Relaxed structures from a DFT study of interstitial Co at the intrinsic stacking fault on (111) in Si (Fd-3m)

They can include metastable forms and reference structures, such as a clean host or a free molecule. Learned potentials proposed many of the starting structures, and made any amorphous part.

A guest at one site (CoSi192, charge +1, net moment 2 μB), relaxed in r2SCAN:
193
Lattice="11.5496 -6.6682 0 0 13.3363 0 0 0 25.1894" pbc="T T T"
Si 5.774 -3.333 2.338
Si 9.626 -3.336 2.341
Si 0.001 0 2.338
Si 3.849 0 2.338
Si 7.7 0 2.34
Si 1.925 3.335 2.339
Si 5.774 3.333 2.341
Si 9.626 3.335 2.338
Si 0 6.668 2.34
Si 3.85 6.668 2.34
Si 7.699 6.668 2.34
Si 1.925 10.002 2.34
Si 7.699 -4.446 3.121
Si 1.925 -1.112 3.122
Si 5.774 -1.111 3.121
Si 9.625 -1.112 3.122
Si 0.001 2.222 3.123
Si 3.849 2.222 3.123
Si 7.701 2.223 3.121
Si 1.925 5.557 3.122
Si 5.774 5.556 3.122
Si 9.625 5.557 3.121
Si 0 8.891 3.122
Si 3.85 8.891 3.122
Si 7.699 -4.446 5.478
Si 1.925 -1.112 5.479
Si 5.774 -1.111 5.477
Si 9.626 -1.113 5.479
Si 0.001 2.222 5.479
Si 3.849 2.222 5.479
Si 7.7 2.222 5.478
Si 1.925 5.557 5.478
Si 5.774 5.555 5.479
Si 9.625 5.557 5.477
Si 0 8.891 5.478
Si 3.85 8.891 5.478
Si 9.625 -5.557 6.26
Si 3.85 -2.223 6.26
Si 7.699 -2.223 6.258
Si 1.925 1.11 6.262
Si 5.774 1.111 6.26
Si 9.625 1.11 6.259
Si 0.002 4.445 6.261
Si 3.848 4.445 6.261
Si 7.701 4.445 6.258
Si 1.925 7.78 6.26
Si 5.774 7.779 6.259
Si 0 11.113 6.261
Si 9.624 -5.556 8.616
Si 7.698 -2.223 8.612
Si 1.925 1.109 8.618
Si 5.775 1.112 8.616
Si 9.625 1.11 8.613
Si 0.002 4.445 8.617
Si 3.847 4.445 8.617
Si 7.701 4.445 8.612
Si 1.925 7.779 8.615
Si 5.774 7.778 8.613
Si -0.001 11.112 8.616
Si 3.85 11.112 8.616
Si 9.624 -3.331 9.397
Si 3.851 -0.002 9.403
Si 7.7 -0.001 9.399
Si 1.925 3.33 9.409
Si 5.775 3.337 9.397
Si 9.623 3.332 9.401
Si 0.001 6.668 9.403
Si 3.849 6.668 9.403
Si 7.699 6.667 9.399
Si 1.925 10.001 9.401
Si 5.776 10 9.401
Si -0.001 13.334 9.403
Si 9.624 -3.326 11.768
Si 3.862 -0.01 11.778
Si 7.702 -0.002 11.771
Si 1.925 3.33 11.786
Si 5.776 3.342 11.768
Si 9.621 3.327 11.774
Si 0.002 6.668 11.776
Si 3.848 6.668 11.776
Si 7.698 6.666 11.771
Si 11.538 6.658 11.779
Si 1.925 9.999 11.775
Si 5.779 9.995 11.774
Si 9.618 -5.546 12.554
Si 7.697 -2.222 12.568
Si 1.925 1.092 12.558
Si 5.782 1.122 12.554
Si 9.625 1.106 12.57
Si -0.001 4.446 12.569
Si 3.851 4.446 12.569
Si 7.702 4.446 12.568
Si 11.546 4.436 12.564
Si 1.925 7.78 12.571
Si 5.775 7.774 12.57
Si 3.854 11.104 12.564
Si 9.594 -5.503 14.92
Si 7.692 -2.215 14.94
Si 11.546 -2.203 14.939
Si 9.619 1.102 14.942
Si 1.923 1.159 14.921
Si 5.804 1.165 14.92
Si 11.53 4.422 14.936
Si 3.853 4.464 14.939
Si 7.707 4.453 14.94
Si 1.925 7.789 14.944
Si 5.78 7.77 14.942
Si 3.869 11.091 14.936
Si 9.624 -3.301 15.746
Si 3.959 -0.026 15.727
Si 7.691 0.002 15.74
Si 9.611 3.316 15.737
Si 1.925 3.367 15.737
Si 5.775 3.367 15.746
Si 11.44 6.643 15.724
Si 0.001 6.679 15.741
Si 3.848 6.679 15.741
Si 7.707 6.67 15.74
Si 1.925 10.013 15.743
Si 5.788 9.984 15.737
Co 1.925 -0.009 16.912
Si 9.612 -3.318 18.099
Si 3.957 0.025 18.115
Si 7.693 -0.003 18.096
Si 1.925 3.325 18.095
Si 5.788 3.35 18.1
Si 9.624 3.301 18.091
Si 0.002 6.656 18.096
Si 3.849 6.656 18.096
Si 7.708 6.665 18.096
Si 11.444 6.694 18.112
Si 1.925 9.968 18.101
Si 5.776 9.969 18.091
Si 11.531 -4.423 18.896
Si 5.806 -1.165 18.911
Si 9.62 -1.104 18.89
Si 3.869 2.245 18.896
Si 7.693 2.214 18.891
Si 11.546 2.203 18.893
Si 1.925 5.547 18.889
Si 9.595 5.504 18.911
Si 5.78 5.564 18.89
Si 3.854 8.87 18.893
Si 7.707 8.882 18.891
Si 1.927 12.177 18.912
Si 7.7 -4.445 21.248
Si 9.623 -1.106 21.247
Si 7.7 2.223 21.248
Si 1.925 5.554 21.246
Si 5.776 5.563 21.247
Si 0.003 8.888 21.247
Si 3.847 8.888 21.247
Si 11.542 -4.438 21.252
Si 1.925 -1.087 21.26
Si 5.781 -1.119 21.262
Si 3.857 2.231 21.252
Si 9.619 5.55 21.262
Si 7.708 -2.225 22.04
Si 11.547 -2.216 22.034
Si 1.925 1.134 22.033
Si 5.778 1.11 22.033
Si 9.624 1.115 22.035
Si 7.692 4.443 22.04
Si 3.853 4.452 22.034
Si 1.925 7.776 22.033
Si 5.776 7.783 22.035
Si 9.622 7.778 22.033
Si 0 11.111 22.03
Si 3.85 11.111 22.029
Si 7.703 -2.224 24.394
Si 11.548 -2.221 24.39
Si 1.925 1.114 24.391
Si 5.775 1.11 24.389
Si 9.625 1.112 24.39
Si 3.851 4.447 24.39
Si 7.697 4.444 24.394
Si 1.925 7.778 24.389
Si 5.775 7.78 24.39
Si 9.624 7.778 24.389
Si 0.004 11.114 24.388
Si 3.846 11.114 24.388
Si 5.774 -3.333 25.17
Si 9.627 -3.336 25.175
Si 0.001 0 25.171
Si 3.85 0 25.171
Si 7.701 0 25.173
Si 1.925 3.337 25.172
Si 5.773 3.332 25.175
Si 9.626 3.335 25.171
Si 0 6.669 25.173
Si 3.851 6.669 25.173
Si 7.699 6.668 25.173
Si 1.925 10 25.173
